Relaxed point defects in HfZr4N6 (Cmcm)

Each is one defect in a periodic cell, named by the atoms that it adds and removes. Nearby atoms may have rearranged, and its site needn't be the most stable one. Unless it was free, the lattice is the bulk crystal's, which may come from another functional.

One Zr vacancy (Hf10N60Zr39), relaxed in r2SCAN:
109
Lattice="-7.8351 -5.3143 0 0 -10.6286 0 0 -21.2571 16.1089" pbc="T T T"
N -6.265 -10.619 0.006
N 0 -10.618 0.002
N -1.57 -5.305 0.006
Zr -4.699 -9.19 0.748
Zr -3.136 -3.876 0.748
Zr -6.267 -14.506 0.762
Zr -1.568 -9.192 0.762
Zr 0 -3.867 0.765
N -4.701 -13.051 1.367
N -1.56 -13.053 1.382
N -6.275 -7.739 1.382
N -3.134 -7.737 1.367
N 0 -7.725 1.357
Zr -6.265 -11.725 2.216
Zr -3.132 -11.722 2.2
Zr 0 -11.69 2.216
Zr -4.703 -6.408 2.2
Zr -1.57 -6.411 2.216
N -6.265 -15.481 2.721
N -3.131 -15.486 2.699
N -4.704 -10.172 2.699
N -1.57 -10.167 2.721
N 0 -4.864 2.71
Hf -6.255 -19.725 4.029
N -4.701 -18.186 4.019
Hf -4.702 -14.422 4.008
Hf -1.58 -14.411 4.029
N -6.232 -12.854 4.01
N -3.134 -12.872 4.019
N 0 -12.879 4.024
Hf -3.133 -9.107 4.008
N -1.603 -7.54 4.01
Hf 0 -9.034 4.159
N -4.693 -20.805 5.352
N -6.243 -15.546 5.372
N -3.142 -15.49 5.352
N 0 -15.508 5.386
N -1.592 -10.232 5.372
Zr -6.291 -22.404 5.808
Zr -4.692 -17.059 5.791
Zr -1.544 -17.09 5.808
Zr 0 -11.786 5.784
Zr -3.143 -11.745 5.791
N 0 -18.545 6.388
N -6.261 -18.382 6.72
N -3.108 -18.356 6.723
N -1.574 -13.068 6.72
N -4.727 -13.042 6.723
Zr -4.668 -19.834 7.277
Zr -1.526 -19.82 7.3
Zr 0 -14.603 7.324
Zr -6.309 -14.506 7.3
Zr -3.167 -14.52 7.277
N -3.173 -21.315 8.026
N -6.205 -21.193 8.017
N -4.662 -16.001 8.026
N -1.63 -15.879 8.017
N 0 -10.658 8.053
Zr -4.847 -22.68 8.806
Zr -1.596 -22.681 8.828
Zr -6.239 -17.367 8.828
Zr -2.988 -17.366 8.806
N -6.183 -24.296 9.335
N -1.652 -18.982 9.335
N -3.172 -24.142 9.384
N -4.663 -18.828 9.384
N 0 -13.532 9.365
Zr 0 -20.021 10.247
Zr -4.651 -25.46 10.341
Zr -6.336 -20.211 10.279
Zr -3.184 -20.145 10.341
Zr -1.499 -14.897 10.279
N -6.272 -27 10.712
N -4.739 -21.729 10.729
N -1.563 -21.686 10.712
N -3.097 -16.415 10.729
N 0 -16.304 10.911
N -6.27 -29.636 12.062
Hf -4.695 -28.13 12.091
N -4.696 -24.339 12.089
N -1.565 -24.322 12.062
Hf -6.299 -22.753 12.093
Hf -3.14 -22.815 12.091
Hf 0 -22.769 12.057
N -3.139 -19.025 12.089
N 0 -19.003 12.067
Hf -1.536 -17.439 12.093
N -6.273 -27.022 13.385
N -3.13 -27.005 13.402
N -4.705 -21.691 13.402
N -1.562 -21.708 13.385
N 0 -26.998 13.459
Zr -6.266 -30.757 13.87
Zr -3.126 -30.789 13.902
Zr -4.709 -25.475 13.902
Zr -1.569 -25.443 13.87
Zr 0 -20.151 13.893
N -4.703 -29.437 14.719
N -1.563 -29.442 14.731
N -6.272 -24.128 14.731
N -3.132 -24.123 14.719
N 0 -24.138 14.749
Zr -4.701 -33.308 15.347
Zr -3.134 -27.993 15.347
Zr -6.266 -27.988 15.36
Zr 0 -27.996 15.363
Zr -1.569 -22.674 15.36
N -3.132 -31.877 16.105
N -4.703 -26.563 16.105

One Hf vacancy (Hf9N60Zr40), relaxed in r2SCAN:
109
Lattice="-7.8351 -5.3143 0 0 -10.6286 0 0 -21.2571 16.1089" pbc="T T T"
N 0 -0.017 0.001
Zr -6.271 -14.557 0.796
Zr -4.703 -9.255 0.759
Zr -1.565 -9.243 0.796
Zr -3.132 -3.941 0.759
Zr 0 -3.896 0.774
N 0 -7.725 1.237
N -4.713 -13.07 1.285
N -3.122 -7.755 1.285
N -1.553 -13.048 1.352
N -6.282 -7.734 1.352
Zr -6.294 -11.805 2.254
Zr -3.185 -11.825 2.258
Zr 0 -11.686 2.301
Zr -4.65 -6.51 2.258
Zr -1.541 -6.491 2.254
N -6.118 -15.606 2.601
N -1.717 -10.291 2.601
N -3.102 -15.535 2.662
N -4.733 -10.221 2.662
N 0 -4.893 2.684
Hf -6.22 -19.775 4.027
N -4.685 -18.261 4.027
Hf -4.917 -14.466 4.027
Hf -1.615 -14.461 4.027
N -3.15 -12.946 4.027
N 0 -12.878 4.027
N -6.099 -12.768 4.027
Hf -2.918 -9.152 4.027
N -1.736 -7.453 4.027
N -4.733 -20.849 5.392
N -3.102 -15.535 5.392
N 0 -15.521 5.371
N -6.118 -15.606 5.454
N -1.717 -10.291 5.454
Zr -6.294 -22.434 5.8
Zr -4.65 -17.139 5.797
Zr -1.541 -17.12 5.8
Zr -3.185 -11.825 5.797
Zr 0 -11.686 5.753
N -6.282 -18.362 6.702
N -1.553 -13.048 6.702
N -3.122 -18.384 6.769
N 0 -18.353 6.817
N -4.713 -13.07 6.769
Zr -4.703 -19.884 7.295
Zr -1.565 -19.871 7.258
Zr -6.271 -14.557 7.258
Zr -3.132 -14.57 7.295
Zr 0 -14.525 7.281
N -6.272 -21.257 8.086
N -3.147 -21.262 8.106
N -4.688 -15.948 8.106
N -1.563 -15.942 8.086
N 0 -10.645 8.053
Zr -4.709 -22.695 8.841
Zr -1.573 -22.688 8.815
Zr -6.262 -17.374 8.815
Zr -3.126 -17.381 8.841
Zr 0 -17.378 8.839
N -6.267 -24.162 9.431
N -3.133 -24.154 9.416
N -4.702 -18.84 9.416
N -1.568 -18.848 9.431
N 0 -13.524 9.405
Zr -4.701 -25.469 10.309
Zr -3.134 -20.155 10.309
Zr 0 -20.153 10.312
Zr -6.272 -20.144 10.308
Zr -1.563 -14.83 10.308
N -6.271 -27.028 10.751
N -4.705 -21.708 10.758
N -1.564 -21.713 10.751
N -3.13 -16.394 10.758
N 0 -16.38 10.761
N -6.269 -29.633 12.082
Hf -4.704 -28.104 12.082
N -4.696 -24.325 12.082
N -1.566 -24.319 12.082
Hf -6.265 -22.785 12.082
Hf -3.131 -22.789 12.082
Hf 0 -22.782 12.082
N -3.139 -19.011 12.082
N 0 -19.011 12.082
Hf -1.57 -17.471 12.082
N -6.271 -27.028 13.412
N -3.13 -27.022 13.405
N 0 -27.008 13.403
N -4.705 -21.708 13.405
N -1.564 -21.713 13.412
Zr -6.272 -30.773 13.856
Zr -3.134 -30.783 13.854
Zr -4.701 -25.469 13.854
Zr -1.563 -25.458 13.856
Zr 0 -20.153 13.852
N -4.702 -29.468 14.748
N -1.568 -29.477 14.732
N -6.267 -24.162 14.732
N -3.133 -24.154 14.748
N 0 -24.153 14.759
Zr -4.709 -33.324 15.322
Zr -6.262 -28.002 15.349
Zr -3.126 -28.009 15.322
Zr 0 -28.007 15.324
Zr -1.573 -22.688 15.349
N -6.272 -31.885 16.077
N -3.147 -31.891 16.058
N -4.688 -26.576 16.058
N -1.563 -26.571 16.077

One N vacancy (Hf10N59Zr40), relaxed in r2SCAN:
109
Lattice="-7.8351 -5.3143 0 0 -10.6286 0 0 -21.2571 16.1089" pbc="T T T"
N -6.263 -10.629 0.007
N -1.572 -5.315 0.007
Zr -6.276 -14.525 0.741
Zr -1.559 -9.211 0.741
Zr -4.719 -9.192 0.772
Zr -3.117 -3.878 0.772
Zr 0 -3.874 0.797
N -4.687 -13.035 1.345
N -3.148 -7.721 1.345
N 0 -7.717 1.329
N -1.571 -13.092 1.452
N -6.264 -7.777 1.452
Zr 0 -11.645 2.041
Zr -6.266 -11.746 2.254
Zr -3.117 -11.738 2.256
Zr -4.718 -6.423 2.256
Zr -1.569 -6.432 2.254
N -6.24 -15.463 2.703
N -3.131 -15.514 2.707
N -4.704 -10.2 2.707
N -1.595 -10.149 2.703
N 0 -4.882 2.719
Hf -6.219 -19.737 4.027
N -4.678 -18.195 4.027
Hf -4.727 -14.418 4.027
Hf -1.616 -14.423 4.027
N -6.283 -12.879 4.027
N -3.157 -12.88 4.027
Hf 0 -9.165 4.027
Hf -3.108 -9.104 4.027
N -1.552 -7.565 4.027
N -4.704 -20.829 5.348
N -3.131 -15.514 5.348
N 0 -15.51 5.336
N -6.24 -15.463 5.352
N -1.595 -10.149 5.352
Zr -6.266 -22.375 5.8
Zr -4.718 -17.052 5.798
Zr -1.569 -17.06 5.8
Zr -3.117 -11.738 5.798
Zr 0 -11.645 6.013
N -6.264 -18.406 6.603
N -1.571 -13.092 6.603
N -3.148 -18.349 6.709
N 0 -18.346 6.725
N -4.687 -13.035 6.709
Zr -4.719 -19.82 7.282
Zr -1.559 -19.839 7.314
Zr -6.276 -14.525 7.314
Zr -3.117 -14.506 7.282
Zr 0 -14.503 7.257
N -6.263 -21.258 8.047
N -1.572 -15.944 8.047
N -3.131 -21.25 8.058
N 0 -21.216 8.083
N -4.704 -15.936 8.058
Zr -4.697 -22.68 8.815
Zr -1.546 -22.684 8.769
Zr -6.289 -17.369 8.769
Zr -3.138 -17.366 8.815
Zr 0 -17.362 8.824
N -3.144 -24.156 9.409
N -6.255 -24.111 9.446
N -4.691 -18.842 9.409
N -1.58 -18.797 9.446
N 0 -13.527 9.414
Zr 0 -20.189 10.228
Zr -4.711 -25.46 10.29
Zr -6.263 -20.129 10.297
Zr -3.124 -20.146 10.29
Zr -1.572 -14.814 10.297
N -4.695 -21.695 10.748
N -3.14 -16.38 10.748
N 0 -16.376 10.748
N -6.254 -27.038 10.762
N -1.581 -21.724 10.762
N -6.267 -29.649 12.082
Hf -4.713 -28.093 12.082
N -4.698 -24.337 12.082
N -1.568 -24.334 12.082
Hf -6.277 -22.827 12.082
Hf -3.122 -22.778 12.082
Hf 0 -22.764 12.082
N -3.137 -19.023 12.082
N 0 -19.027 12.082
Hf -1.558 -17.513 12.082
N -6.254 -27.038 13.402
N -3.14 -27.009 13.415
N 0 -27.004 13.415
N -4.695 -21.695 13.415
N -1.581 -21.724 13.402
Zr -6.263 -30.757 13.867
Zr -3.124 -30.775 13.873
Zr -4.711 -25.46 13.873
Zr -1.572 -25.443 13.867
Zr 0 -20.189 13.935
N -1.58 -29.425 14.717
N 0 -24.156 14.749
N -6.255 -24.111 14.717
N -4.691 -29.471 14.754
N -3.144 -24.156 14.754
Zr -4.697 -33.309 15.348
Zr -3.138 -27.995 15.348
Zr 0 -27.991 15.339
Zr -6.289 -27.998 15.394
Zr -1.546 -22.684 15.394
N -3.131 -31.878 16.105
N 0 -31.845 16.08
N -4.704 -26.564 16.105
